Relaxed structures from a DFT study of antisite disorder in RhSi (Pnma); long-range order parameter 0.90, where 1 is ordered and 0 random

They can include metastable forms, forms that only their symmetry keeps from distorting, and reference structures, such as a clean host or a free molecule. Many lattices were held, and may come from another functional. Learned potentials proposed many of the starting structures, and made any amorphous part.

A periodic cell (100 Rh and 100 Si atoms), relaxed in PBEsol with the lattice free:
200
Lattice="-5.456 12.8796 -0.0288 -10.9993 -6.4641 -6.2103 -5.51 -3.2723 12.4784" pbc="T T T"
Si -14.793 2.385 -5.933
Rh -11.022 -2.728 -5.195
Rh -10.96 -5.631 -5.069
Rh -13.57 6.983 -4.464
Rh -13.76 0.882 -4.365
Rh -13.718 3.95 -4.423
Rh -13.739 -2.257 -4.313
Si -12.262 -4.09 -3.806
Rh -7.527 -2.936 -3.827
Si -11.912 -0.77 -3.636
Si -11.973 2.387 -3.457
Si -17.466 5.542 -3.539
Si -11.978 5.194 -3.279
Si -9.791 -2.387 -3.081
Si -9.985 -5.847 -2.837
Rh -10.163 3.732 -2.796
Si -15.451 3.979 -2.783
Si -15.492 0.849 -2.66
Rh -10.222 0.915 -2.692
Si -9.908 7.085 -2.611
Rh -8.295 -0.843 -1.978
Rh -8.297 8.847 -1.96
Rh -13.854 -0.783 -1.878
Rh -8.605 -4.251 -1.791
Rh -13.559 -4.102 -1.847
Rh -13.723 2.44 -1.809
Rh -13.781 5.577 -1.823
Rh -8.257 5.592 -1.805
Rh -8.258 2.466 -1.603
Rh -11.095 8.84 -1.373
Rh -11.05 -1.146 -1.342
Rh -5.571 -0.917 -1.345
Si -11.012 -3.776 -1.153
Rh -5.441 2.443 -1.192
Rh -16.483 2.509 -1.242
Rh -16.493 5.535 -1.244
Rh -5.528 5.697 -1.231
Rh -11.023 5.655 -1.138
Rh -11.054 2.437 -0.834
Si -7.309 -2.48 -0.51
Si -7.243 10.391 -0.46
Si -12.723 -5.764 -0.378
Si -12.92 -2.326 -0.369
Si -1.864 0.593 -0.392
Si -12.705 0.713 -0.423
Si -7.229 0.74 -0.418
Si -12.714 7.21 -0.389
Si -7.257 7.271 -0.421
Si -18.193 4.038 -0.309
Si -12.712 4.042 -0.287
Si -7.197 4.055 -0.294
Si -9.253 -0.853 0.244
Si -3.831 -0.929 0.3
Si -9.317 8.809 0.307
Si -14.655 -4.161 0.389
Si -14.927 -0.854 0.412
Si -14.636 2.435 0.446
Si -14.764 5.615 0.422
Si -9.231 5.631 0.429
Si -3.833 5.737 0.42
Si -9.149 -4.08 0.526
Si -3.687 2.39 0.519
Si -9.21 2.42 0.659
Rh -10.972 -5.509 1.188
Rh -16.436 -2.801 1.195
Rh -10.996 -2.528 1.153
Rh -5.526 -2.449 1.189
Rh -10.965 0.531 1.204
Rh -5.457 0.73 1.206
Rh -16.404 1.024 1.153
Rh -5.51 7.382 1.241
Rh -5.477 10.423 1.181
Rh -5.456 3.951 1.297
Rh -10.95 7.229 1.265
Rh -16.426 4.009 1.353
Rh -10.933 4.112 1.363
Rh -8.235 -2.342 1.793
Rh -8.218 0.632 1.838
Rh -13.713 0.658 1.837
Rh -8.226 10.4 1.779
Rh -13.755 -2.45 1.855
Rh -2.723 0.574 1.852
Rh -13.672 4.091 1.936
Rh -13.653 7.13 1.909
Rh -13.694 -5.685 1.957
Rh -19.166 4.047 1.966
Rh -8.218 7.203 1.952
Rh -8.189 4.194 2.06
Rh -17.351 -0.884 2.496
Si -11.975 2.299 2.593
Si -6.335 5.676 2.624
Si -12.052 -0.918 2.737
Si -6.479 -0.842 2.719
Si -6.521 2.319 2.665
Si -17.49 2.407 2.741
Si -17.407 5.716 2.668
Si -11.995 8.889 2.664
Si -6.505 8.905 2.747
Si -12.071 -3.996 2.761
Si -11.936 5.645 2.851
Si -9.937 -5.456 3.44
Si -9.969 -2.399 3.42
Si -4.514 -2.382 3.443
Si -15.502 0.618 3.429
Si -10.002 0.648 3.444
Si -15.529 -2.479 3.484
Si -4.462 0.72 3.457
Si -10.036 7.408 3.518
Si -15.395 3.946 3.581
Si -10.038 3.864 3.576
Si -4.499 3.979 3.565
Si -15.41 -5.624 3.675
Si -8.291 5.665 4.152
Rh -8.239 -3.883 4.346
Rh -19.284 2.19 4.302
Rh -13.739 2.233 4.285
Rh -8.236 2.227 4.323
Rh -13.783 -0.989 4.408
Rh -2.758 -0.865 4.374
Rh -8.244 -0.84 4.379
Rh -13.8 5.62 4.424
Rh -8.254 8.977 4.372
Rh -13.775 -3.982 4.45
Rh -13.466 -6.933 4.608
Rh -11.001 -3.913 4.936
Rh -11.008 2.21 4.922
Rh -16.515 2.341 4.92
Rh -5.418 2.264 4.935
Rh -16.553 -0.914 4.952
Rh -11.017 -0.927 4.971
Rh -5.487 -0.81 4.998
Rh -5.776 5.611 5.039
Rh -10.743 5.654 4.999
Rh -10.985 8.995 4.987
Rh -16.546 -4.052 5.086
Si -16.519 6.251 5.134
Si -16.656 -7.394 5.255
Si -18.414 3.928 5.587
Si -12.71 3.935 5.724
Si -18.294 0.632 5.755
Si -12.698 0.653 5.82
Si -7.192 3.775 5.798
Si -12.694 7.308 5.767
Si -7.21 7.424 5.817
Si -18.28 -2.453 5.872
Si -7.199 -2.348 5.917
Si -7.178 0.718 5.89
Si -12.799 -2.476 6.045
Si -12.956 -5.269 6.291
Si -14.609 2.244 6.477
Si -9.289 2.251 6.545
Si -9.175 -3.869 6.588
Si -14.782 -0.827 6.589
Si -9.242 -0.813 6.613
Si -20.261 2.252 6.574
Si -9.271 8.963 6.625
Si -3.728 -0.8 6.65
Si -14.603 5.643 6.717
Si -14.449 -7.183 6.985
Si -9.289 5.56 6.977
Rh -16.517 0.765 7.246
Si -16.816 3.135 7.177
Rh -10.838 -5.342 7.307
Rh -16.52 -2.301 7.368
Rh -11.001 3.862 7.408
Rh -10.939 7.279 7.421
Rh -14.597 -4.222 7.54
Rh -10.953 -2.332 7.543
Rh -10.947 0.724 7.495
Rh -5.457 -2.312 7.588
Rh -5.433 0.76 7.584
Rh -8.221 3.725 7.995
Rh -13.768 3.822 8.048
Rh -13.642 7.362 8.042
Rh -8.207 7.391 7.985
Rh -13.683 0.791 8.062
Rh -8.211 -2.342 8.173
Rh -8.212 0.758 8.158
Rh -16.379 5.043 8.219
Rh -13.639 -2.002 8.304
Si -12.062 5.58 8.793
Si -12.088 -3.957 8.87
Si -11.948 8.875 8.93
Si -6.522 -0.785 9.007
Si -12.013 2.331 8.986
Si -11.915 -0.711 9.13
Si -6.5 2.323 9.088
Si -10.09 -5.742 9.593
Si -10.028 7.14 9.646
Si -10.038 3.962 9.653
Si -10.001 -2.47 9.823
Si -9.95 0.791 9.833
Si -4.437 -2.436 9.861
Rh -8.291 5.527 10.496
Rh -8.323 -4.185 10.559
Rh -8.308 2.481 10.608
Rh -8.144 -0.88 10.733
Rh -11.048 5.558 11.113
Rh -11.015 8.743 11.177
Si -7.402 0.906 12.096

A periodic cell (100 Rh and 100 Si atoms), relaxed in PBEsol with the lattice free:
200
Lattice="11.1443 0.0047 6.3774 5.5286 0.0454 -12.6799 0.0323 15.5222 -0.044" pbc="T T T"
Rh 5.484 0.903 -11.839
Rh 5.483 7.259 -11.63
Rh 5.524 3.824 -11.373
Rh 5.571 10.211 -11.4
Rh 5.595 13.328 -11.449
Rh 8.374 0.844 -10.895
Rh 8.282 3.884 -10.759
Rh 8.377 10.167 -10.783
Rh 8.382 13.297 -10.827
Si 8.48 7.53 -10.627
Si 4.638 5.602 -9.956
Si 4.577 2.188 -9.887
Si 10.037 2.289 -9.88
Si 4.594 8.532 -9.867
Si 10.087 11.799 -9.893
Si 10.048 14.849 -9.923
Si 10.084 5.391 -9.796
Si 4.6 11.704 -9.817
Si 10.274 8.841 -9.702
Rh 6.277 0.488 -9.394
Rh 6.723 6.836 -9.344
Si 6.593 13.559 -9.268
Si 6.534 3.826 -9.147
Si 6.599 10.145 -9.132
Rh 8.281 2.286 -8.194
Rh 8.325 5.216 -8.175
Rh 8.38 8.752 -8.234
Rh 8.277 11.765 -8.178
Rh 8.334 14.736 -8.146
Rh 11.098 14.828 -7.731
Rh 11.091 2.245 -7.617
Rh 5.525 2.273 -7.619
Rh 5.526 5.304 -7.557
Rh 11.085 5.37 -7.566
Rh 5.6 8.567 -7.647
Rh 11.149 11.865 -7.598
Si 5.746 12.011 -7.561
Rh 11.146 8.691 -7.548
Rh 5.457 14.575 -7.385
Si 14.748 0.695 -6.773
Si 3.826 3.869 -6.815
Si 3.933 7.005 -6.803
Si 9.364 6.987 -6.833
Si 14.85 7.056 -6.763
Si 3.833 0.783 -6.697
Si 9.399 3.798 -6.665
Si 14.903 3.935 -6.671
Si 3.853 9.985 -6.71
Si 9.445 10.217 -6.702
Si 14.931 10.189 -6.697
Si 3.638 13.203 -6.737
Si 14.958 13.408 -6.67
Si 9.353 0.776 -6.646
Si 9.424 13.285 -6.633
Rh 13.078 14.657 -6.07
Si 7.325 2.318 -5.974
Si 12.872 2.394 -6.002
Si 7.282 5.456 -5.972
Si 12.879 5.479 -5.964
Si 7.379 8.514 -6.038
Si 12.913 8.597 -5.951
Si 12.934 11.746 -5.946
Si 7.273 14.774 -5.889
Si 7.47 11.617 -5.822
Rh 5.628 3.768 -5.218
Rh 5.619 7.121 -5.167
Rh 11.128 7.007 -5.089
Rh 5.626 10.034 -5.105
Rh 5.574 12.951 -5.121
Rh 5.546 0.874 -4.992
Rh 11.119 1.006 -4.978
Rh 11.159 3.93 -5.025
Rh 11.176 10.098 -5.031
Rh 11.169 13.051 -4.936
Rh 2.728 3.891 -4.661
Rh 8.358 6.979 -4.474
Rh 13.911 7.042 -4.459
Rh 2.825 7.095 -4.489
Rh 2.818 10.001 -4.463
Rh 2.811 12.989 -4.463
Rh 8.33 0.834 -4.375
Rh 2.787 0.946 -4.388
Rh 13.866 0.963 -4.383
Rh 8.365 3.947 -4.434
Rh 13.954 3.949 -4.448
Rh 8.391 9.954 -4.428
Rh 13.963 10.123 -4.429
Rh 8.368 13.273 -4.374
Rh 13.999 13.059 -4.201
Si 4.466 14.704 -3.815
Si 10.154 14.808 -3.784
Si 15.47 14.915 -3.59
Si 10.038 2.443 -3.482
Si 4.534 2.531 -3.541
Si 10.079 5.483 -3.522
Si 4.533 8.452 -3.504
Si 10.099 8.494 -3.516
Si 4.553 11.519 -3.523
Si 10.071 11.576 -3.497
Rh 4.659 5.385 -3.398
Si 6.527 6.845 -2.855
Si 12.105 0.956 -2.772
Si 12.205 3.963 -2.812
Si 1.264 4.137 -2.769
Si 6.545 4.094 -2.843
Si 12.168 6.983 -2.836
Si 6.607 9.991 -2.812
Si 12.178 10.026 -2.801
Si 6.633 13.168 -2.766
Si 6.578 0.849 -2.739
Si 12.199 13.054 -2.722
Rh 13.939 5.501 -1.958
Rh 13.871 2.336 -1.883
Rh 2.765 2.548 -1.949
Rh 8.27 2.464 -1.907
Rh 8.328 5.527 -1.866
Rh 8.311 8.45 -1.863
Rh 2.747 8.521 -1.888
Rh 13.923 8.522 -1.902
Rh 2.765 11.526 -1.924
Rh 8.308 11.518 -1.928
Rh 2.948 14.73 -1.948
Rh 13.943 11.507 -1.817
Rh 8.701 14.769 -1.846
Rh 13.686 14.869 -1.846
Rh 2.726 5.626 -1.661
Rh 5.506 2.51 -1.297
Rh 5.554 8.47 -1.262
Rh 11.109 8.471 -1.276
Rh 5.548 11.561 -1.293
Rh 11.136 5.436 -1.222
Rh 11.092 11.515 -1.238
Si 5.437 14.72 -1.203
Rh 11.068 2.575 -1.141
Si 11.139 14.702 -1.06
Rh 5.556 5.56 -0.955
Si 3.724 0.95 -0.439
Si 9.332 0.985 -0.385
Si 9.358 9.992 -0.354
Si 3.837 10.054 -0.363
Si 9.338 13.018 -0.409
Si 3.726 13.063 -0.407
Si 3.774 4.009 -0.278
Si 9.219 3.981 -0.335
Si 9.356 6.975 -0.264
Si 3.818 7.104 -0.252
Si 1.772 14.806 0.245
Si 12.921 2.26 0.322
Si 1.702 2.396 0.276
Si 7.223 2.352 0.332
Si 13.099 5.657 0.266
Si 1.688 8.632 0.28
Si 7.307 11.595 0.34
Si 1.735 11.652 0.348
Si 7.533 14.745 0.332
Si 7.289 8.524 0.415
Si 12.863 8.508 0.357
Si 12.885 11.513 0.365
Si 1.633 5.533 0.577
Si 7.277 5.497 0.564
Si 13.037 14.769 0.587
Si 11.399 4.14 0.917
Rh 5.608 0.663 1.085
Rh 5.616 13.323 1.093
Rh 11.198 13.253 1.122
Rh 11.153 0.742 1.162
Rh 5.503 3.808 1.345
Rh 11.177 6.941 1.277
Rh 11.149 10.017 1.269
Rh 5.605 10.153 1.281
Rh 5.433 7.098 1.491
Rh 8.396 0.886 1.839
Rh 8.412 13.076 1.822
Rh 8.225 3.807 1.855
Rh 8.388 10.096 1.904
Rh 8.335 7.074 1.954
Si 10.094 2.355 2.731
Si 10.198 14.747 2.674
Rh 10.378 4.749 2.846
Si 10.112 8.474 2.799
Si 10.15 11.643 2.766
Si 6.644 13.249 3.428
Si 6.634 0.764 3.452
Si 12.099 6.889 3.511
Si 12.155 10.07 3.501
Si 12.221 13.15 3.506
Si 12.183 0.879 3.615
Si 6.548 3.82 3.57
Si 6.697 10.231 3.61
Si 6.601 6.978 3.681
Rh 8.405 14.763 4.109
Rh 8.332 2.304 4.431
Rh 8.304 5.372 4.48
Rh 8.347 8.605 4.457
Rh 8.394 11.797 4.483
Rh 11.097 2.599 4.915
Rh 11.209 14.7 4.912
Rh 11.098 8.582 4.987
Rh 11.134 11.65 5.042
Rh 11.094 5.51 5.255

A periodic cell (100 Rh and 100 Si atoms), relaxed in PBEsol with the lattice free:
200
Lattice="5.4767 -9.6033 -6.2515 -11.0228 -9.6539 0.017 -5.4599 6.3995 -12.4847" pbc="T T T"
Rh -9.495 -10.33 -18.132
Rh -11.014 -12.487 -17.619
Rh -5.479 -5.653 -17.504
Rh -5.521 -8.784 -17.45
Rh -2.737 -2.69 -16.866
Rh -2.723 -5.681 -16.838
Rh -8.207 -8.495 -16.683
Rh -11.903 -10.359 -16.385
Si -6.656 -10.403 -16.076
Si -6.505 -4.038 -15.959
Si -6.47 -7.126 -15.922
Si -1.003 -4.118 -15.934
Si -10.186 -11.953 -15.414
Si -10.095 -9.04 -15.364
Si -4.593 -8.8 -15.156
Si -4.439 -5.565 -15.213
Si -4.462 -2.429 -15.229
Rh -10.129 -5.532 -15.123
Si -4.623 0.708 -15.099
Rh -8.402 -10.684 -14.557
Rh -13.772 -7.417 -14.457
Rh -2.804 -0.763 -14.394
Rh -8.309 -13.578 -14.333
Rh -2.768 -7.277 -14.297
Rh -8.328 -7.091 -14.3
Rh -2.738 -3.961 -14.288
Rh -8.271 -3.804 -14.265
Rh -8.251 -0.837 -14.345
Rh -5.565 -10.551 -13.813
Rh -5.485 2.464 -13.784
Rh -11.069 -10.451 -13.682
Rh -11.031 -7.525 -13.658
Rh 0.003 -7.359 -13.728
Rh -5.534 -7.007 -13.735
Rh -5.5 -4.002 -13.727
Rh 0.003 -3.824 -13.729
Rh -5.538 -0.96 -13.663
Rh -11.104 -3.739 -13.634
Si -1.538 -5.614 -13.112
Si -12.612 -5.715 -12.966
Si -7.284 -12.001 -12.88
Rh -7.412 -8.922 -12.942
Si -7.267 -5.53 -12.857
Si -7.218 0.758 -12.866
Si -12.753 -8.925 -12.804
Si -1.723 -8.845 -12.824
Si -7.238 -2.39 -12.758
Si -12.929 -2.319 -12.81
Si -1.74 -2.33 -12.837
Si -7.209 3.887 -12.85
Si -9.239 -10.279 -12.178
Si -14.709 -4.206 -12.186
Si -3.669 2.429 -12.181
Si -3.812 -10.375 -12.119
Si -9.201 -7.299 -12.074
Si -3.763 -7.282 -12.113
Si 1.739 -7.222 -12.064
Si -9.339 -4.044 -12.058
Si -3.698 -3.959 -12.094
Si -9.294 2.367 -12.142
Si -9.285 -13.587 -12.017
Si -9.255 -0.795 -11.983
Si -3.838 -0.77 -12.041
Rh -5.419 1.043 -11.366
Rh -5.507 -11.954 -11.281
Rh -10.939 -5.758 -11.254
Rh 0.054 -8.815 -11.194
Rh -5.477 -8.745 -11.187
Rh -5.366 -5.608 -11.207
Rh -0.098 -5.622 -11.205
Rh -5.42 -2.602 -11.191
Rh -11.02 -2.358 -11.201
Rh 0.046 -2.274 -11.21
Rh -5.433 3.93 -11.205
Rh -10.967 -8.826 -11.122
Rh -8.18 -15.289 -10.588
Rh -2.734 -11.965 -10.634
Rh -8.252 -11.877 -10.65
Rh -2.708 -8.837 -10.609
Rh -13.694 -5.71 -10.595
Rh -8.202 -5.634 -10.579
Rh -13.754 -2.717 -10.613
Rh -8.228 -2.556 -10.618
Rh -2.714 -2.335 -10.587
Rh -2.713 0.834 -10.625
Rh -8.222 0.943 -10.61
Rh -8.216 -8.783 -10.478
Si -2.583 -5.664 -10.443
Si -6.612 -13.5 -9.795
Si -0.952 -10.461 -9.788
Si -11.99 -4.092 -9.781
Si -0.893 -3.865 -9.764
Rh -6.33 -0.746 -9.777
Si -6.473 -16.838 -9.719
Si -6.499 -10.38 -9.745
Si -0.85 -7.343 -9.68
Si -12.016 -7.245 -9.673
Si -6.507 -7.189 -9.712
Si -6.507 -4.036 -9.693
Si -0.998 -0.745 -9.691
Si -6.472 2.362 -9.682
Si -4.479 -12.013 -9.024
Si -9.952 -5.619 -8.964
Si 1.041 -5.629 -8.968
Si -10.026 -2.444 -9.014
Si -4.512 0.67 -9.049
Si -4.644 -15.313 -8.914
Si -9.989 -12.009 -8.934
Si 1.083 -8.867 -8.891
Si -10.014 -8.806 -8.866
Si -4.459 -8.785 -8.941
Si -4.561 -5.621 -8.931
Si -4.485 -2.37 -8.899
Si -4.45 3.998 -8.881
Rh -2.751 -10.439 -8.155
Rh -2.734 -7.099 -8.229
Rh -2.76 -4.144 -8.242
Rh -2.837 -13.755 -8.134
Rh -8.315 -13.672 -8.128
Rh -8.281 -10.444 -8.092
Rh -8.273 -7.249 -8.074
Rh -8.265 -3.899 -8.111
Rh -8.29 -0.788 -8.079
Rh -2.75 -0.734 -8.058
Rh -2.761 2.317 -8.085
Rh 2.953 -7.172 -7.929
Rh -5.566 -13.573 -7.611
Rh -5.514 -10.412 -7.57
Rh -0.029 -10.521 -7.537
Rh -11.025 -10.444 -7.45
Rh 0.069 -7.212 -7.46
Rh -0.026 -4.037 -7.503
Rh -5.515 -7.129 -7.369
Rh -11.026 -4.111 -7.425
Rh -5.516 -4.136 -7.367
Rh -11.027 -7.066 -7.345
Rh -5.475 -0.812 -7.328
Si -5.56 -17.309 -7.232
Si -1.762 -12.08 -6.715
Si -7.28 -12.032 -6.668
Si -1.68 -8.853 -6.728
Si -12.923 -5.629 -6.706
Si -7.412 -5.591 -6.662
Si -1.716 -2.41 -6.699
Si 3.583 -9.075 -6.624
Si -7.229 -8.874 -6.636
Si -1.671 -5.636 -6.626
Si -7.173 -2.362 -6.632
Si -1.695 0.813 -6.582
Si -1.959 -15.388 -6.485
Si -7.207 -15.111 -6.541
Si -3.736 -10.407 -5.961
Si -3.733 -13.514 -5.949
Si 1.658 -10.55 -5.884
Si -3.642 -7.383 -5.926
Si -3.613 -3.958 -5.942
Si 1.72 -4.009 -5.869
Si -9.194 -3.824 -5.908
Si -9.266 -10.483 -5.848
Si -9.192 -7.34 -5.821
Si -3.69 -0.802 -5.76
Si 1.818 -7.334 -5.734
Rh -5.496 -11.87 -5.15
Si -5.344 -5.644 -5.172
Si -10.963 -5.488 -5.209
Rh -5.516 -14.606 -5.005
Rh -10.972 -8.866 -4.954
Rh -5.485 -8.875 -4.995
Rh -0.007 -8.877 -4.997
Rh 0.099 -5.73 -4.96
Rh -5.461 -2.539 -4.979
Rh 0.025 -2.432 -5.033
Rh -2.828 -5.686 -4.463
Rh -8.243 -12.086 -4.387
Rh -2.736 -11.959 -4.425
Rh -8.218 -8.924 -4.366
Rh -2.744 -8.91 -4.39
Rh -8.458 -5.548 -4.434
Rh -2.723 -2.493 -4.395
Rh -2.676 0.864 -4.288
Si 2.842 -5.482 -4.145
Si -0.991 -4.056 -3.562
Si -1.034 -0.868 -3.567
Si -6.498 -10.467 -3.471
Si -1.047 -7.296 -3.515
Si -6.606 -7.235 -3.539
Si -6.589 -4.06 -3.533
Si -6.414 -13.265 -3.326
Si -9.961 -8.973 -2.767
Si -4.521 -8.782 -2.757
Si 1.027 -2.449 -2.805
Si -4.474 -5.699 -2.688
Si -4.511 -2.549 -2.745
Rh -8.383 -7.188 -1.969
Rh -8.293 -10.492 -1.882
Rh -2.78 -4.111 -1.899
Rh -2.787 -1.007 -1.905
Rh -5.581 -4.166 -1.302
Rh -0.04 -0.919 -1.349
Rh -5.6 -7.209 -1.243

A periodic cell (100 Rh and 100 Si atoms), relaxed in PBEsol with the lattice free:
200
Lattice="5.5035 -9.4378 -6.3175 -11.0894 -9.4939 0.0157 -5.4765 6.2727 -12.5824" pbc="T T T"
Rh -11.087 -12.273 -17.749
Rh -5.558 -8.636 -17.671
Rh -5.499 -5.662 -17.638
Rh -2.736 -5.664 -16.985
Rh -2.771 -2.694 -16.987
Rh -8.316 -8.35 -16.903
Rh -12.057 -10.171 -16.517
Si -6.691 -10.22 -16.273
Si -1.018 -4.072 -16.055
Si -6.538 -4.03 -16.102
Si -6.623 -7.066 -16
Si -11.896 -6.72 -15.826
Si -10.228 -11.752 -15.556
Si -10.23 -8.859 -15.534
Si -4.534 -8.668 -15.46
Si -4.501 -5.627 -15.335
Si -4.493 -2.48 -15.338
Si -4.575 0.665 -15.274
Rh -9.947 -5.706 -15.229
Rh -8.471 -10.335 -14.787
Rh -8.389 -13.26 -14.506
Rh -13.838 -7.303 -14.53
Rh -8.276 -0.838 -14.497
Rh -2.832 -0.818 -14.498
Rh -2.761 -7.195 -14.43
Rh -2.764 -4.045 -14.406
Rh -8.322 -3.801 -14.432
Rh -8.333 -7.557 -14.238
Rh -5.531 -10.255 -14.07
Rh -5.588 -7.185 -13.853
Rh -5.558 -4.066 -13.884
Rh 0.007 -3.809 -13.856
Rh -5.497 2.346 -13.873
Rh -11.199 -10.347 -13.843
Rh 0.04 -7.276 -13.844
Rh -11.119 -3.794 -13.837
Rh -5.562 -0.941 -13.821
Rh -11.113 -7.512 -13.693
Si -7.322 -11.703 -13.078
Si -7.394 -5.649 -13.085
Si -1.529 -5.579 -13.111
Si -12.683 -5.656 -13.037
Si -1.781 -2.397 -12.955
Si -12.962 -2.327 -12.989
Si -7.23 0.694 -12.974
Si -12.875 -8.838 -12.87
Si -1.674 -8.717 -12.898
Si -7.261 -2.406 -12.927
Si -7.216 3.773 -12.918
Rh -7.416 -9.339 -12.593
Si -9.522 -10.076 -12.256
Si -14.792 -4.13 -12.287
Si -9.325 2.274 -12.274
Si -9.303 -13.293 -12.164
Si -3.83 -10.073 -12.248
Si 1.808 -7.105 -12.18
Si -3.782 -7.042 -12.216
Si -3.757 -4.073 -12.186
Si -9.37 -4.025 -12.239
Si -9.317 -0.815 -12.16
Si -3.862 -0.827 -12.169
Si -3.707 2.342 -12.241
Si -9.289 -7.234 -12.114
Rh -5.555 -11.517 -11.42
Rh -5.45 -2.621 -11.4
Rh -11.094 -2.362 -11.364
Rh -5.459 0.924 -11.429
Rh 0.105 -8.646 -11.266
Rh -11.049 -5.626 -11.326
Rh -5.546 -5.565 -11.336
Rh 0.056 -5.53 -11.281
Rh 0.045 -2.248 -11.333
Rh -5.464 3.821 -11.274
Rh -5.437 -8.477 -11.176
Rh -11.103 -8.681 -11.149
Rh -8.281 -11.557 -10.774
Rh -13.859 -2.572 -10.765
Rh -8.289 -2.525 -10.773
Rh -8.132 -14.976 -10.735
Rh -2.77 -11.721 -10.739
Rh -2.668 -8.581 -10.684
Rh -13.803 -5.615 -10.663
Rh -8.33 -5.538 -10.684
Rh -2.719 -2.373 -10.716
Rh -2.753 0.762 -10.688
Rh -8.233 0.858 -10.743
Si -2.438 -5.622 -10.585
Rh -8.347 -8.506 -10.348
Si -6.617 -13.158 -9.935
Si -0.952 -10.277 -9.877
Si -12.121 -3.968 -9.872
Si -6.488 -16.582 -9.788
Si -6.568 -10.064 -9.772
Si -6.588 -3.954 -9.815
Si -0.866 -3.813 -9.836
Rh -6.33 -0.846 -9.763
Si -0.78 -7.21 -9.716
Si -12.111 -7.101 -9.715
Si -6.595 -7.005 -9.701
Si -1.011 -0.774 -9.737
Si -6.485 2.246 -9.736
Si -10.079 -2.379 -9.166
Si -10.01 -11.798 -9.082
Si -4.52 -11.751 -9.142
Si -4.555 -5.459 -9.101
Si 1.145 -5.522 -9.062
Si -4.512 -2.286 -9.092
Si -4.526 0.574 -9.088
Si -4.688 -15.084 -8.992
Si 1.118 -8.733 -8.958
Si -4.451 -8.569 -8.977
Si -10.063 -5.467 -9.05
Si -4.464 3.897 -8.955
Si -10.116 -8.632 -8.822
Rh -2.725 -6.912 -8.315
Rh -2.752 -3.995 -8.31
Rh -2.875 -13.47 -8.234
Rh -8.325 -13.375 -8.245
Rh -2.756 -10.26 -8.243
Rh -8.341 -3.788 -8.186
Rh -8.317 -10.32 -8.118
Rh -8.345 -6.962 -8.058
Rh -2.732 -0.823 -8.11
Rh -8.306 -0.749 -8.115
Rh -2.765 2.227 -8.135
Rh 2.972 -7.103 -8.011
Rh -5.597 -13.319 -7.714
Rh -0.026 -10.385 -7.605
Rh -5.537 -10.214 -7.613
Rh 0.01 -3.949 -7.59
Rh -11.061 -10.37 -7.491
Rh 0.099 -7.052 -7.514
Rh -11.136 -3.951 -7.504
Rh -5.537 -3.935 -7.511
Si -5.662 -17.135 -7.36
Rh -11.106 -6.895 -7.383
Rh -5.545 -6.854 -7.396
Rh -5.458 -0.891 -7.287
Si -1.769 -11.884 -6.768
Si -1.662 -8.685 -6.804
Si -13.018 -5.492 -6.822
Si -7.228 -14.875 -6.671
Si -7.259 -11.825 -6.664
Si -7.276 -8.66 -6.717
Si -1.657 -5.499 -6.681
Si -1.684 -2.396 -6.676
Si -1.978 -15.108 -6.598
Si 3.568 -8.967 -6.628
Si -7.441 -5.377 -6.627
Si -7.248 -2.31 -6.628
Si -1.659 0.755 -6.638
Si -3.796 -13.289 -6.057
Si -3.749 -10.186 -6.044
Si -3.644 -7.223 -6.02
Si -3.643 -3.863 -6.035
Si 1.761 -3.935 -5.997
Si -9.352 -3.683 -5.962
Rh -4.133 -16.366 -5.87
Si 1.636 -10.424 -5.923
Si -9.291 -10.328 -5.881
Si -9.259 -7.176 -5.846
Si 1.84 -7.187 -5.76
Si -3.676 -0.804 -5.778
Si -11.086 -5.411 -5.263
Si -5.333 -5.509 -5.198
Rh -5.626 -14.292 -5.052
Rh -5.493 -11.597 -5.131
Rh -0.014 -8.757 -5.052
Rh -5.513 -8.659 -5.073
Rh -11.014 -8.749 -5.01
Rh 0.122 -5.576 -5.017
Rh -5.488 -2.554 -4.994
Rh 0.066 -2.437 -5.038
Rh -2.744 -11.74 -4.54
Rh -2.753 -8.725 -4.455
Rh -2.822 -5.564 -4.52
Rh -8.573 -5.366 -4.469
Rh -8.253 -11.96 -4.407
Rh -8.251 -8.773 -4.417
Rh -2.715 -2.484 -4.411
Rh -2.658 0.82 -4.311
Si 2.897 -5.242 -4.236
Si -1.031 -7.166 -3.567
Si -6.64 -7.057 -3.606
Si -6.665 -4.009 -3.554
Si -1.02 -0.869 -3.566
Si -6.506 -10.25 -3.497
Si -0.984 -4.006 -3.542
Si -9.987 -8.816 -2.81
Si -4.539 -8.636 -2.823
Si -4.492 -5.606 -2.75
Si -4.531 -2.527 -2.785
Si 1.043 -2.43 -2.809
Rh -8.386 -7.048 -2.037
Rh -8.335 -10.362 -1.913
Rh -2.788 -4.051 -1.914
Rh -2.794 -1.028 -1.899
Rh -5.615 -7.094 -1.295
Rh -5.617 -4.108 -1.331
Rh -0.035 -0.903 -1.343
